Relaxed surfaces of AlTi3Mo2N3 (P4/mmm)

Miller indices refer to the conventional cell with roughly a = 3.0 Å, c = 11.9 Å. A slab's termination, or an adsorbate's site, needn't be the most stable one. Unless it was free, the lattice is the bulk crystal's, which may come from another functional.

A (001) slab (2 Al, 4 Mo, 6 N and 6 Ti atoms, net moment 0.1 μB), relaxed in r2SCAN with the first 9 atoms held:
18
Lattice="2.964 0 0 0 2.964 0 0 0 36.4127" pbc="T T F"
Al 0 0 13.294
Mo 1.482 1.482 15.076
Ti 0 0 17.073
N 1.482 1.482 17.175
N 0 0 19.238
Ti 1.482 1.482 19.238
N 1.482 1.482 21.3
Ti 0 0 21.402
Mo 1.482 1.482 23.4
N 0 0 7.366
Ti 1.482 1.482 7.516
N 1.482 1.482 9.446
Ti 0 0 9.561
Mo 1.482 1.482 11.544
Al 0 0 25.176
Mo 1.482 1.482 26.979
Ti 0 0 28.913
N 1.482 1.482 29.132

A (110) slab (10 Al, 20 Mo, 30 N and 30 Ti atoms), relaxed in r2SCAN:
90
Lattice="4.1917 0 0 0 23.7755 0 0 0 23.0834" pbc="T T F"
Al 2.096 0 7.106
Al 2.096 11.888 7.106
N 0 3.812 7.233
N 0 8.076 7.233
N 0 15.699 7.233
N 0 19.964 7.233
N 2.096 5.944 7.268
N 2.096 17.832 7.268
Ti 2.096 3.937 7.413
Ti 0 5.944 7.41
Ti 2.096 7.951 7.413
Ti 2.096 15.824 7.413
Ti 0 17.832 7.41
Ti 2.096 19.839 7.413
Mo 0 1.79 7.595
Mo 0 10.098 7.595
Mo 0 13.677 7.595
Mo 0 21.986 7.595
Mo 2.096 1.786 9.214
Mo 2.096 10.101 9.214
Mo 2.096 13.674 9.214
Mo 2.096 21.989 9.214
N 2.096 3.863 9.427
N 0 5.944 9.421
Ti 2.096 5.944 9.445
N 2.096 8.024 9.427
N 2.096 15.751 9.427
N 0 17.832 9.421
Ti 2.096 17.832 9.445
N 2.096 19.912 9.427
Ti 0 3.791 9.487
Ti 0 8.096 9.487
Ti 0 15.679 9.487
Ti 0 19.984 9.487
Al 0 0 9.62
Al 0 11.888 9.62
Al 2.096 0 11.542
Mo 0 1.77 11.542
Ti 2.096 3.749 11.542
N 0 3.889 11.542
Ti 0 5.944 11.542
N 2.096 5.944 11.542
N 0 7.999 11.542
Ti 2.096 8.138 11.542
Mo 0 10.118 11.542
Al 2.096 11.888 11.542
Mo 0 13.658 11.542
Ti 2.096 15.637 11.542
N 0 15.777 11.542
Ti 0 17.832 11.542
N 2.096 17.832 11.542
N 0 19.886 11.542
Ti 2.096 20.026 11.542
Mo 0 22.005 11.542
Al 0 0 13.464
Al 0 11.888 13.464
Ti 0 3.791 13.596
Ti 2.096 5.944 13.638
Ti 0 8.096 13.596
Ti 0 15.679 13.596
Ti 2.096 17.832 13.638
Ti 0 19.984 13.596
N 2.096 3.863 13.657
N 0 5.944 13.662
N 2.096 8.024 13.657
N 2.096 15.751 13.657
N 0 17.832 13.662
N 2.096 19.912 13.657
Mo 2.096 1.786 13.87
Mo 2.096 10.101 13.87
Mo 2.096 13.674 13.87
Mo 2.096 21.989 13.87
Mo 0 1.79 15.489
Mo 0 10.098 15.489
Mo 0 13.677 15.489
Mo 0 21.986 15.489
Ti 2.096 3.937 15.67
Ti 0 5.944 15.673
Ti 2.096 7.951 15.67
Ti 2.096 15.824 15.67
Ti 0 17.832 15.673
Ti 2.096 19.839 15.67
N 0 3.812 15.85
N 2.096 5.944 15.815
N 0 8.076 15.85
N 0 15.699 15.85
N 2.096 17.832 15.815
N 0 19.964 15.85
Al 2.096 0 15.977
Al 2.096 11.888 15.977
